Relaxed surfaces of MgMnN2 (I-42d)

Miller indices refer to the conventional cell with roughly a = 4.6 Å, c = 8.7 Å. A slab's termination, or an adsorbate's site, needn't be the most stable one. Unless it was free, the lattice is the bulk crystal's, which may come from another functional.

A (112) slab (8 Mg, 8 Mn and 16 N atoms, net moment 5 μB), relaxed in r2SCAN with the first 16 atoms held:
32
Lattice="5.4675 0 0 0 6.4767 0 0 0 22.8944" pbc="T T F"
Mg 3.972 1.625 9.774
Mg 1.239 3.233 9.774
Mn 3.972 4.861 9.782
Mn 1.238 6.473 9.782
N 2.21 5 10.324
N 4.943 6.334 10.324
N 2.042 1.475 10.522
N 4.776 3.383 10.522
Mn 2.018 1.629 12.372
Mn 4.752 3.228 12.372
Mg 2.007 4.859 12.391
Mg 4.741 6.476 12.391
N 0.252 1.765 12.911
N 2.986 3.093 12.911
N 2.81 0.139 13.171
N 0.077 4.719 13.171
Mg 3.143 0.012 7.275
Mn 0.42 1.606 7.298
Mn 3.154 3.251 7.298
Mg 0.41 4.846 7.275
N 4.093 1.708 7.643
N 1.359 3.15 7.643
N 1.254 0.069 7.837
N 3.988 4.789 7.837
Mn 2.845 0.007 14.982
Mn 0.111 4.851 14.982
Mg 0.064 1.571 15.108
Mg 2.798 3.287 15.108
N 3.85 5.076 15.382
N 1.116 6.258 15.382
N 3.511 1.41 15.548
N 0.777 3.448 15.548

A (110) slab (16 Mg, 16 Mn and 32 N atoms), relaxed in r2SCAN:
64
Lattice="5.4675 0 0 2.2954 10.4245 0 0 0 25.9395" pbc="T T F"
N 5.759 2.079 7.23
N 4.173 7.292 7.23
Mg 5.46 0.116 7.365
N 2.085 4.398 7.398
Mg 3.873 5.328 7.365
N 5.966 9.61 7.398
Mn 1.752 2.73 7.66
Mn 5.633 7.943 7.66
N 2.787 1.759 8.781
N 6.668 6.971 8.781
Mg 4.67 2.613 8.915
Mn 1.197 5.112 8.863
Mg 3.084 7.825 8.915
Mn 5.078 10.324 8.863
N 4.808 4.688 9.101
N 3.222 9.9 9.101
N 2.158 4.657 10.41
N 6.039 9.869 10.41
Mg 1.921 2.568 10.5
Mn 3.872 5.203 10.533
Mg 5.803 7.781 10.5
Mn 7.754 10.415 10.533
N 5.457 1.787 10.692
N 3.871 6.999 10.692
N 4.67 4.469 12.012
N 3.084 9.681 12.012
Mg 2.732 0 12.153
Mn 4.642 2.598 12.171
Mg 6.614 5.212 12.153
Mn 3.056 7.81 12.171
N 2.883 2.074 12.294
N 6.764 7.286 12.294
N 5.616 2.074 13.646
N 4.03 7.286 13.646
Mg 5.466 0 13.786
Mn 1.908 2.598 13.768
Mg 3.88 5.212 13.786
Mn 5.79 7.81 13.768
N 1.936 4.469 13.927
N 5.818 9.681 13.927
N 2.724 1.787 15.247
N 6.605 6.999 15.247
Mg 4.655 2.568 15.44
Mn 6.606 5.203 15.406
Mg 3.069 7.781 15.44
Mn 5.02 10.415 15.406
N 4.892 4.657 15.529
N 3.306 9.869 15.529
N 2.075 4.688 16.838
N 5.956 9.9 16.838
Mg 1.936 2.613 17.025
Mg 5.818 7.825 17.025
Mn 3.93 5.112 17.077
Mn 2.344 10.324 17.077
N 5.52 1.759 17.159
N 3.934 6.971 17.159
Mn 4.485 2.73 18.279
Mn 2.899 7.943 18.279
N 4.819 4.398 18.542
N 3.232 9.61 18.542
Mg 2.726 0.116 18.575
Mg 6.607 5.328 18.575
N 3.025 2.079 18.71
N 6.907 7.292 18.71
